Relaxed point defects in MgSnO3 (R-3)

Each is one defect in a periodic cell, named by the atoms that it adds and removes. Nearby atoms may have rearranged, and its site needn't be the most stable one. Unless it was free, the lattice is the bulk crystal's, which may come from another functional.

Li in place of one Mg atom (LiMg15O48Sn16, charge +3), loosely relaxed in r2SCAN:
80
Lattice="-5.2654 -9.12 0 -10.5309 0 0 -5.2654 -3.04 -9.4013" pbc="T T T"
Sn -10.609 -9.132 -9.167
Sn -7.902 -4.562 -9.153
Sn -12.947 -4.542 -9.231
Sn -15.772 -9.119 -9.119
O -17.63 -9.268 -8.279
O -9.763 -7.537 -8.254
O -15.045 -7.369 -8.264
O -12.105 -6.077 -8.273
O -9.716 -4.798 -8.267
O -12.249 -2.899 -8.31
O -7.292 -2.889 -8.257
O -14.766 -10.597 -8.226
O -12.372 -9.293 -8.234
O -6.729 -5.97 -8.219
O -9.334 -10.814 -8.06
O -14.751 -3.041 -7.504
Mg -13.173 -7.591 -7.387
Mg -7.911 -7.583 -7.376
Mg -10.448 -3.083 -7.374
Li -6.028 -3.125 -7.055
Mg -13.237 -10.604 -6.721
Mg -18.214 -10.48 -6.719
Mg -10.528 -6.111 -6.731
Mg -15.892 -6.199 -6.595
O -14.166 -2.963 -6.113
O -16.492 -10.794 -5.864
O -8.725 -8.979 -5.889
O -14.006 -8.924 -5.875
O -16.891 -7.712 -5.865
O -11.608 -7.627 -5.876
O -8.671 -6.258 -5.881
O -13.97 -6.179 -5.937
O -11.338 -4.421 -5.886
O -8.941 -3.101 -5.851
O -11.41 -10.81 -5.791
O -6.076 -4.477 -5.777
Sn -10.55 -9.146 -5.014
Sn -13.12 -4.631 -4.977
Sn -15.788 -9.139 -4.926
Sn -7.945 -4.62 -4.94
Sn -7.922 -7.653 -4.427
Sn -13.162 -7.635 -4.445
Sn -10.522 -3.055 -4.441
Sn -5.375 -3.054 -4.399
O -9.743 -7.804 -3.567
O -4.206 -4.525 -3.62
O -12.394 -3.2 -3.628
O -4.468 -1.435 -3.618
O -12.115 -9.115 -3.535
O -6.841 -9.126 -3.527
O -14.976 -7.764 -3.528
O -12.423 -5.973 -3.536
O -7.161 -5.992 -3.527
O -9.516 -4.552 -3.505
O -7.155 -3.254 -3.488
O -9.763 -1.402 -3.509
Mg -10.53 -6.131 -2.697
Mg -5.302 -6.109 -2.715
Mg -7.904 -1.528 -2.743
Mg -2.642 -1.539 -2.71
Mg -10.495 -9.141 -2.091
Mg -13.199 -4.615 -2.061
Mg -15.794 -9.132 -2.012
Mg -7.902 -4.582 -2.016
O -6.242 -1.61 -1.256
O -8.668 -9.302 -1.212
O -11.27 -7.458 -1.192
O -11.357 -4.781 -1.201
O -6.018 -4.723 -1.204
O -3.37 -2.934 -1.169
O -13.938 -9.288 -1.077
O -6.074 -7.481 -1.117
O -14.243 -6.18 -1.087
O -8.95 -6.083 -1.139
O -11.535 -1.539 -1.127
O -8.735 -2.83 -1.044
Sn -10.61 -3.145 -0.387
Sn -13.055 -7.616 -0.329
Sn -7.943 -7.632 -0.29
Sn -5.192 -3.1 -0.307

Li in place of one Mg atom (LiMg15O48Sn16, charge +2, atomic moments summing to 0.9 μB), loosely relaxed in r2SCAN:
80
Lattice="-5.2654 -9.12 0 -10.5309 0 0 -5.2654 -3.04 -9.4013" pbc="T T T"
Sn -10.605 -9.111 -9.19
Sn -13.012 -4.481 -9.209
Sn -15.775 -9.119 -9.092
Sn -7.907 -4.551 -9.118
O -19.919 -10.908 -8.283
O -17.651 -9.296 -8.273
O -15.046 -7.361 -8.252
O -12.138 -6.029 -8.262
O -12.254 -2.863 -8.305
O -14.762 -10.592 -8.205
O -12.356 -9.286 -8.231
O -9.777 -7.524 -8.249
O -6.743 -5.989 -8.216
O -9.724 -4.781 -8.236
O -7.29 -2.881 -8.22
O -14.892 -3.177 -8.141
Mg -13.166 -7.579 -7.377
Mg -7.919 -7.624 -7.366
Mg -10.469 -3.07 -7.346
Li -5.878 -3.084 -7.09
Mg -18.342 -10.676 -6.697
Mg -13.21 -10.625 -6.704
Mg -10.531 -6.094 -6.705
Mg -15.884 -6.194 -6.584
O -8.733 -9.016 -5.909
O -14.006 -8.941 -5.878
O -16.89 -7.717 -5.87
O -11.604 -7.626 -5.879
O -8.664 -6.257 -5.87
O -13.965 -6.199 -5.903
O -16.538 -10.816 -5.848
O -11.383 -10.8 -5.805
O -6.08 -4.487 -5.798
O -11.33 -4.428 -5.841
O -14.151 -3.071 -5.835
O -8.948 -3.095 -5.833
Sn -10.55 -9.147 -5.004
Sn -15.798 -9.162 -4.944
Sn -13.145 -4.597 -4.949
Sn -7.916 -4.602 -4.936
Sn -13.173 -7.618 -4.451
Sn -7.915 -7.657 -4.436
Sn -10.525 -3.067 -4.414
Sn -5.28 -3.068 -4.448
O -12.109 -9.094 -3.55
O -9.729 -7.792 -3.57
O -4.484 -1.412 -3.571
O -6.844 -9.133 -3.529
O -14.995 -7.768 -3.548
O -12.414 -5.977 -3.523
O -7.157 -5.997 -3.527
O -4.214 -4.556 -3.533
O -9.485 -4.546 -3.482
O -12.34 -3.228 -3.51
O -7.097 -3.241 -3.508
O -9.752 -1.402 -3.515
Mg -10.521 -6.122 -2.691
Mg -5.297 -6.099 -2.724
Mg -7.869 -1.517 -2.75
Mg -2.641 -1.541 -2.691
Mg -10.486 -9.149 -2.09
Mg -13.211 -4.591 -2.054
Mg -15.776 -9.123 -2.031
Mg -7.896 -4.563 -2.021
O -8.665 -9.289 -1.185
O -13.863 -9.245 -1.205
O -11.23 -7.45 -1.195
O -11.363 -4.789 -1.173
O -6.039 -4.699 -1.184
O -6.267 -1.579 -1.226
O -6.079 -7.469 -1.13
O -14.242 -6.15 -1.11
O -8.939 -6.064 -1.111
O -3.388 -2.912 -1.131
O -11.533 -1.514 -1.099
O -8.758 -2.796 -1.031
Sn -13.032 -7.584 -0.383
Sn -10.626 -3.141 -0.381
Sn -7.937 -7.623 -0.269
Sn -5.229 -3.064 -0.285

Li in place of one Mg atom (LiMg37O114Sn38, charge -1), loosely relaxed in r2SCAN:
190
Lattice="7.8981 10.64 4.7007 13.1636 -1.52 -4.7007 -5.2654 12.16 -4.7007" pbc="T T T"
O 8.716 8.911 -8.256
O 5.99 10.797 -8.257
O 8.986 12.214 -8.256
Li 7.906 10.644 -7.499
Mg 7.9 7.652 -6.742
Mg 5.307 12.131 -6.742
Mg 10.485 12.139 -6.742
O 9.725 4.715 -5.862
O 6.846 6.069 -5.865
O 12.113 6.055 -5.862
O 4.482 7.458 -5.854
O 9.765 7.455 -5.859
O 1.819 9.281 -5.861
O 12.361 9.274 -5.854
O 4.204 10.614 -5.859
O 1.852 12.02 -5.862
O 12.381 12.016 -5.864
O 4.464 13.836 -5.864
O 9.722 13.852 -5.859
O 6.849 15.189 -5.854
O 12.115 15.185 -5.862
O 9.76 16.584 -5.861
O 7.069 9.235 -5.821
O 9.526 10.625 -5.825
O 7.095 12.06 -5.822
Sn 7.898 4.57 -4.979
Sn 13.164 4.554 -4.973
Sn -0.007 9.123 -4.973
Sn 5.264 9.119 -4.961
Sn 10.531 9.121 -4.962
Sn 2.64 13.675 -4.979
Sn 7.897 13.681 -4.961
Sn 13.154 13.676 -4.979
Sn 10.536 18.244 -4.973
Sn 7.897 10.64 -4.516
Sn 13.165 1.505 -4.42
Sn 5.265 6.081 -4.431
Sn 10.527 6.079 -4.431
Sn -2.648 10.645 -4.42
Sn 2.631 10.643 -4.431
Sn 13.162 10.64 -4.431
Sn 5.265 15.199 -4.431
Sn 10.533 15.199 -4.431
Sn 13.175 19.771 -4.419
O 11.332 1.372 -3.55
O -1.846 12.3 -3.55
O 8.933 0.031 -3.538
O 8.668 3.187 -3.544
O 13.934 3.184 -3.541
O 6.316 4.578 -3.543
O 11.581 4.581 -3.539
O 3.437 5.916 -3.541
O 8.703 5.923 -3.54
O 13.971 5.921 -3.542
O 0.773 7.74 -3.542
O 6.021 7.729 -3.515
O 11.306 7.735 -3.535
O -1.578 9.141 -3.541
O 3.676 9.142 -3.534
O 14.219 9.141 -3.541
O 8.948 9.153 -3.539
O 0.807 10.48 -3.539
O 6.082 10.475 -3.539
O 11.356 10.472 -3.516
O 3.409 12.301 -3.54
O 8.662 12.294 -3.539
O 13.938 12.302 -3.544
O 1.057 13.7 -3.543
O 6.314 13.722 -3.515
O 11.58 13.697 -3.539
O -1.809 15.048 -3.539
O 3.437 15.041 -3.544
O 8.71 15.045 -3.535
O 13.966 15.034 -3.544
O 16.568 16.842 -3.539
O 6.035 16.865 -3.541
O 11.304 16.86 -3.539
O 14.206 18.249 -3.55
O 8.948 18.26 -3.541
O 11.336 19.597 -3.542
Mg 5.264 3.041 -2.673
Mg 10.531 3.036 -2.672
Mg 15.795 3.033 -2.673
Mg -2.64 7.604 -2.673
Mg 2.632 7.599 -2.674
Mg 7.895 7.615 -2.683
Mg 13.164 7.601 -2.674
Mg -0.005 12.162 -2.672
Mg 5.279 12.155 -2.683
Mg 10.518 12.151 -2.683
Mg 15.796 12.16 -2.673
Mg 2.632 16.721 -2.673
Mg 7.896 16.721 -2.674
Mg 13.167 16.723 -2.672
Mg 10.536 21.284 -2.673
Mg 5.26 0.001 -2.027
Mg 2.632 4.56 -2.031
Mg 7.898 4.564 -2.033
Mg 13.166 4.558 -2.029
Mg -0.004 9.119 -2.03
Mg 5.268 9.123 -2.032
Mg 10.526 9.122 -2.032
Mg 15.795 9.121 -2.031
Mg 2.634 13.677 -2.033
Mg 7.898 13.676 -2.032
Mg 13.159 13.68 -2.033
Mg 18.43 13.676 -2.027
Mg 0.002 18.244 -2.027
Mg 5.264 18.24 -2.031
Mg 10.53 18.244 -2.03
O 4.455 1.686 -1.164
O 1.582 3.029 -1.178
O 6.849 3.019 -1.164
O -0.774 4.416 -1.16
O 4.495 4.423 -1.166
O 9.756 4.422 -1.162
O 1.824 6.242 -1.163
O 7.091 6.241 -1.16
O 12.358 6.24 -1.162
O 17.624 6.243 -1.16
O 4.211 7.582 -1.161
O 9.478 7.581 -1.162
O 14.743 7.579 -1.164
O 1.856 8.978 -1.162
O 7.123 8.981 -1.157
O 12.389 8.977 -1.16
O 17.646 8.977 -1.177
O 4.458 10.8 -1.162
O 9.722 10.8 -1.157
O 14.982 10.803 -1.166
O 1.582 12.14 -1.162
O 6.847 12.141 -1.157
O 12.11 12.141 -1.161
O 17.373 12.136 -1.165
O 4.49 13.539 -1.16
O 9.756 13.539 -1.162
O 15.021 13.543 -1.164
O 1.821 15.358 -1.164
O 7.092 15.362 -1.16
O 12.354 15.359 -1.162
O 4.214 16.694 -1.167
O 9.478 16.702 -1.163
O 1.864 18.099 -1.164
O 7.125 18.099 -1.163
O 4.464 19.915 -1.177
O 6.842 21.262 -1.161
Sn 2.626 1.528 -0.27
Sn 5.265 6.084 -0.273
Sn 10.532 6.083 -0.275
Sn 2.633 10.638 -0.275
Sn 7.897 10.64 -0.27
Sn 13.16 10.639 -0.273
Sn 18.424 10.632 -0.27
Sn 5.268 15.198 -0.273
Sn 10.527 15.201 -0.275
Sn 2.641 19.761 -0.269
Sn 5.268 3.041 0.271
Sn 2.632 7.599 0.271
Sn 7.897 7.602 0.269
Sn 13.164 7.602 0.271
Sn 5.266 12.16 0.27
Sn 10.528 12.16 0.27
Sn 15.793 12.164 0.271
Sn 2.629 16.717 0.271
Sn 7.896 16.721 0.271
O 6.043 4.704 1.157
O 3.684 6.099 1.161
O 8.948 6.099 1.156
O 6.073 7.44 1.161
O 11.339 7.441 1.157
O 3.405 9.259 1.157
O 8.671 9.26 1.16
O 13.938 9.262 1.16
O 6.316 10.661 1.161
O 11.581 10.661 1.161
O 3.438 12.001 1.156
O 8.705 12 1.16
O 13.966 12.002 1.157
O 6.038 13.82 1.16
O 11.305 13.821 1.156
O 3.683 15.216 1.157
O 8.947 15.222 1.157
O 6.071 16.56 1.16
Mg 5.264 9.122 2.035
Mg 10.528 9.119 2.035
Mg 7.899 13.68 2.035
Mg 7.897 10.64 2.684
O 6.843 9.094 3.53
O 9.763 10.501 3.531
O 7.085 12.327 3.53

Li in place of one Mg atom (LiMg37O114Sn38, charge +1), loosely relaxed in r2SCAN:
190
Lattice="7.8981 10.64 4.7007 13.1636 -1.52 -4.7007 -5.2654 12.16 -4.7007" pbc="T T T"
O 5.989 10.817 -8.253
O 9.013 12.264 -8.276
O 9.085 9.414 -7.525
Li 7.765 10.934 -7.491
Mg 10.572 12.215 -6.867
Mg 5.277 12.132 -6.74
Mg 7.873 7.625 -6.64
O 9.545 10.255 -6.353
O 9.707 4.701 -5.872
O 6.835 6.053 -5.863
O 12.104 6.058 -5.853
O 4.475 7.435 -5.873
O 1.82 9.282 -5.866
O 12.368 9.259 -5.87
O 4.198 10.615 -5.854
O 1.853 12.028 -5.862
O 7.145 12.003 -5.859
O 12.369 12.016 -5.876
O 4.477 13.83 -5.858
O 9.74 13.818 -5.876
O 6.86 15.174 -5.858
O 12.111 15.173 -5.874
O 9.767 16.579 -5.863
O 9.747 7.386 -5.834
O 7.02 9.22 -5.772
Sn 7.884 4.546 -4.976
Sn 13.172 4.563 -4.977
Sn 10.576 9.009 -4.963
Sn 0.004 9.119 -4.977
Sn 2.648 13.684 -4.98
Sn 7.913 13.665 -4.991
Sn 13.159 13.676 -4.984
Sn 10.544 18.242 -4.973
Sn 5.193 9.088 -4.948
Sn 7.771 10.602 -4.458
Sn 13.164 1.537 -4.443
Sn 10.523 6.019 -4.412
Sn 5.25 6.06 -4.425
Sn 13.156 10.641 -4.448
Sn -2.552 10.729 -4.377
Sn 2.619 10.653 -4.431
Sn 5.286 15.191 -4.428
Sn 10.54 15.196 -4.439
Sn 13.161 19.801 -4.408
O 13.942 3.197 -3.551
O 3.42 5.918 -3.555
O 8.946 9.16 -3.629
O 11.291 10.47 -3.621
O 8.708 12.212 -3.64
O 13.925 12.298 -3.552
O -1.745 12.4 -3.605
O -1.801 15.096 -3.581
O 11.318 16.858 -3.55
O 16.55 16.938 -3.567
O 8.934 0.028 -3.541
O 11.346 1.365 -3.543
O 8.671 3.178 -3.544
O 6.314 4.572 -3.545
O 11.589 4.554 -3.53
O 8.692 5.909 -3.537
O 13.967 5.923 -3.538
O 0.758 7.742 -3.541
O 5.999 7.718 -3.514
O 11.292 7.698 -3.512
O 3.643 9.137 -3.53
O 14.198 9.147 -3.542
O -1.589 9.161 -3.528
O 0.798 10.482 -3.546
O 6.009 10.472 -3.507
O 3.399 12.305 -3.536
O 1.071 13.725 -3.547
O 6.339 13.682 -3.54
O 11.586 13.695 -3.548
O 3.461 15.04 -3.539
O 8.717 15.007 -3.545
O 13.972 15.052 -3.544
O 6.036 16.86 -3.531
O 8.952 18.253 -3.543
O 14.312 18.339 -3.529
O 11.339 19.595 -3.533
Mg 5.26 3.04 -2.693
Mg 10.53 3.02 -2.667
Mg 15.793 3.054 -2.689
Mg -2.637 7.603 -2.664
Mg 2.62 7.594 -2.67
Mg 7.88 7.593 -2.684
Mg 13.17 7.594 -2.66
Mg 10.523 12.147 -2.694
Mg 0.044 12.184 -2.682
Mg 5.249 12.167 -2.66
Mg 15.786 12.153 -2.669
Mg 2.631 16.704 -2.688
Mg 7.899 16.71 -2.682
Mg 13.171 16.727 -2.665
Mg 10.526 21.285 -2.672
Mg 2.637 4.578 -2.055
Mg -0.038 18.225 -2.064
Mg 5.268 0.012 -2.037
Mg 7.902 4.559 -2.032
Mg 13.166 4.559 -2.028
Mg 0.012 9.109 -2.033
Mg 5.25 9.124 -2.012
Mg 10.526 9.116 -2.019
Mg 15.795 9.122 -2.026
Mg 2.639 13.683 -2.034
Mg 7.885 13.68 -2.034
Mg 13.151 13.672 -2.034
Mg 18.429 13.672 -2.027
Mg 10.517 18.235 -2.036
Mg 5.27 18.252 -2.012
O 4.462 1.706 -1.202
O 6.861 3.018 -1.175
O 1.574 3.054 -1.215
O -0.775 4.433 -1.171
O 4.502 4.435 -1.189
O 9.76 4.419 -1.15
O 7.096 6.243 -1.157
O 1.827 6.251 -1.169
O 4.208 7.588 -1.155
O 9.476 7.578 -1.165
O 14.746 7.577 -1.156
O 1.856 8.985 -1.158
O 7.133 8.986 -1.173
O 12.383 8.975 -1.163
O 17.665 8.979 -1.179
O 9.714 10.791 -1.175
O 14.983 10.797 -1.166
O 1.576 12.144 -1.169
O 6.847 12.14 -1.163
O 12.1 12.115 -1.19
O 17.368 12.14 -1.168
O 4.491 13.545 -1.16
O 9.746 13.527 -1.189
O 15.01 13.532 -1.169
O 1.83 15.349 -1.153
O 7.08 15.368 -1.173
O 12.348 15.35 -1.169
O 9.464 16.699 -1.177
O 1.807 18.031 -1.194
O 7.113 18.109 -1.158
O 6.84 21.26 -1.164
O 12.352 6.239 -1.145
O 17.661 6.242 -1.135
O 4.45 10.806 -1.148
O 4.201 16.725 -1.138
O 4.418 19.991 -1.02
Sn 2.546 19.663 -0.378
Sn 2.636 1.583 -0.324
Sn 5.265 6.088 -0.285
Sn 10.526 6.079 -0.258
Sn 2.624 10.645 -0.267
Sn 7.896 10.643 -0.268
Sn 13.162 10.635 -0.276
Sn 18.425 10.652 -0.275
Sn 5.265 15.204 -0.274
Sn 10.516 15.195 -0.296
Sn 5.284 3.052 0.243
Sn 10.53 12.159 0.25
Sn 2.627 7.607 0.271
Sn 7.895 7.607 0.263
Sn 13.159 7.594 0.281
Sn 5.262 12.161 0.278
Sn 15.79 12.158 0.27
Sn 2.633 16.697 0.289
Sn 7.89 16.721 0.265
O 6.047 4.711 1.14
O 13.961 11.998 1.147
O 11.3 13.822 1.129
O 8.941 15.221 1.138
O 3.687 6.113 1.16
O 8.949 6.129 1.199
O 11.326 7.446 1.185
O 6.076 7.452 1.168
O 3.393 9.264 1.167
O 8.67 9.259 1.175
O 13.928 9.258 1.162
O 6.319 10.66 1.166
O 11.574 10.666 1.159
O 3.433 12.003 1.16
O 8.714 11.994 1.16
O 6.036 13.826 1.155
O 3.686 15.22 1.17
O 6.062 16.568 1.154
Mg 5.251 9.13 2.026
Mg 10.53 9.147 2.037
Mg 7.899 13.688 2.017
Mg 7.901 10.664 2.675
O 7.089 12.335 3.529
O 6.893 9.125 3.585
O 9.744 10.499 3.596

Sb in place of one Sn atom (Mg16O48SbSn15, charge -1), loosely relaxed in r2SCAN:
80
Lattice="-5.2654 -9.12 0 -10.5309 0 0 -5.2654 -3.04 -9.4013" pbc="T T T"
Sn -15.796 -9.12 -9.131
Sn -10.522 -9.122 -9.127
Sn -13.171 -4.566 -9.127
Sn -7.9 -4.549 -9.127
O -12.354 -9.267 -8.252
O -9.754 -7.451 -8.256
O -12.108 -6.066 -8.256
O -6.858 -6.066 -8.253
O -9.73 -4.72 -8.256
O -12.381 -2.906 -8.251
O -14.743 -10.612 -8.236
O -9.478 -10.627 -8.234
O -17.615 -9.285 -8.237
O -15.031 -7.461 -8.236
O -14.996 -4.717 -8.233
O -7.119 -2.892 -8.232
Mg -13.165 -7.601 -7.372
Mg -7.896 -7.601 -7.372
Mg -10.531 -3.039 -7.371
Mg -5.265 -3.041 -7.289
Mg -18.438 -10.646 -6.716
Mg -13.154 -10.644 -6.715
Mg -15.798 -6.068 -6.717
Mg -10.531 -6.08 -6.735
O -16.579 -10.776 -5.864
O -11.299 -10.748 -5.881
O -13.973 -8.971 -5.862
O -8.69 -8.931 -5.896
O -16.838 -7.614 -5.863
O -11.58 -7.628 -5.889
O -13.921 -6.25 -5.895
O -8.666 -6.215 -5.888
O -11.347 -4.399 -5.888
O -6.105 -4.412 -5.881
O -14.189 -3.082 -5.884
O -8.982 -3.059 -5.894
Sn -15.798 -9.121 -4.973
Sn -10.511 -9.111 -4.985
Sn -13.166 -4.58 -4.985
Sn -7.915 -4.548 -4.986
Sn -13.153 -7.6 -4.435
Sn -7.904 -7.591 -4.435
Sn -10.538 -3.048 -4.436
Sb -5.266 -3.038 -4.238
O -9.731 -7.678 -3.573
O -12.317 -5.972 -3.574
O -9.544 -4.586 -3.574
O -12.111 -9.101 -3.544
O -6.831 -9.068 -3.533
O -14.97 -7.79 -3.535
O -7.125 -5.936 -3.544
O -4.086 -4.77 -3.531
O -12.357 -3.2 -3.544
O -7.35 -3.196 -3.531
O -9.793 -1.379 -3.534
O -4.359 -1.15 -3.531
Mg -10.531 -6.078 -2.671
Mg -5.263 -6.123 -2.674
Mg -7.937 -1.5 -2.673
Mg -2.597 -1.497 -2.674
Mg -10.506 -9.1 -2.056
Mg -13.162 -4.59 -2.056
Mg -7.927 -4.547 -2.057
Mg -15.798 -9.12 -2.03
O -13.943 -9.266 -1.158
O -11.334 -7.444 -1.156
O -6.067 -7.443 -1.157
O -8.948 -6.093 -1.155
O -11.311 -4.704 -1.157
O -6.036 -4.707 -1.179
O -3.439 -2.875 -1.178
O -11.584 -1.532 -1.157
O -6.322 -1.539 -1.179
O -8.663 -9.242 -1.135
O -14.204 -6.118 -1.136
O -8.729 -2.881 -1.138
Sn -13.157 -7.613 -0.261
Sn -7.891 -7.588 -0.26
Sn -10.545 -3.039 -0.262
Sn -5.267 -3.04 -0.297

Sb in place of one Sn atom (Mg16O48SbSn15, atomic moments summing to 0.9 μB), loosely relaxed in r2SCAN:
80
Lattice="-5.2654 -9.12 0 -10.5309 0 0 -5.2654 -3.04 -9.4013" pbc="T T T"
Sn -15.797 -9.114 -9.126
Sn -10.527 -9.114 -9.13
Sn -13.161 -4.557 -9.128
Sn -7.899 -4.555 -9.13
O -14.743 -10.613 -8.239
O -9.48 -10.617 -8.237
O -17.62 -9.277 -8.237
O -12.351 -9.277 -8.238
O -15.023 -7.454 -8.237
O -9.756 -7.449 -8.248
O -12.108 -6.059 -8.249
O -6.846 -6.051 -8.237
O -14.987 -4.714 -8.236
O -9.725 -4.716 -8.248
O -12.394 -2.895 -8.237
O -7.123 -2.895 -8.235
Mg -13.161 -7.597 -7.374
Mg -7.896 -7.594 -7.374
Mg -10.531 -3.035 -7.376
Mg -5.264 -3.035 -7.374
Mg -18.431 -10.632 -6.728
Mg -13.167 -10.638 -6.728
Mg -15.791 -6.074 -6.729
Mg -10.53 -6.076 -6.742
O -16.574 -10.777 -5.863
O -11.292 -10.779 -5.853
O -13.97 -8.96 -5.86
O -8.701 -8.947 -5.873
O -16.843 -7.61 -5.861
O -11.584 -7.613 -5.873
O -13.931 -6.226 -5.873
O -8.672 -6.22 -5.873
O -11.334 -4.395 -5.873
O -14.222 -3.067 -5.852
O -8.959 -3.056 -5.873
O -6.079 -4.384 -5.85
Sn -15.798 -9.118 -4.975
Sn -10.523 -9.097 -4.981
Sn -13.147 -4.571 -4.98
Sn -7.922 -4.559 -4.978
Sn -13.163 -7.595 -4.429
Sn -7.896 -7.598 -4.431
Sn -10.531 -3.032 -4.431
Sb -5.264 -3.031 -4.374
O -12.106 -9.093 -3.545
O -6.84 -9.088 -3.537
O -14.985 -7.765 -3.54
O -9.722 -7.733 -3.546
O -12.37 -5.945 -3.547
O -7.129 -5.931 -3.546
O -4.174 -4.62 -3.55
O -9.5 -4.546 -3.547
O -12.355 -3.2 -3.545
O -7.181 -3.187 -3.547
O -9.766 -1.371 -3.537
O -4.44 -1.294 -3.545
Mg -10.531 -6.076 -2.666
Mg -5.272 -6.099 -2.666
Mg -7.913 -1.497 -2.664
Mg -2.607 -1.511 -2.665
Mg -15.796 -9.115 -2.028
Mg -10.524 -9.105 -2.028
Mg -13.157 -4.566 -2.031
Mg -7.911 -4.555 -2.031
O -13.938 -9.257 -1.158
O -8.665 -9.253 -1.155
O -11.338 -7.434 -1.156
O -6.073 -7.437 -1.159
O -14.213 -6.102 -1.156
O -8.948 -6.094 -1.156
O -11.304 -4.697 -1.158
O -6.04 -4.7 -1.171
O -8.712 -2.873 -1.156
O -3.437 -2.876 -1.17
O -11.58 -1.534 -1.157
O -6.317 -1.532 -1.169
Sn -13.161 -7.597 -0.268
Sn -7.896 -7.594 -0.268
Sn -10.533 -3.036 -0.267
Sn -5.264 -3.036 -0.287
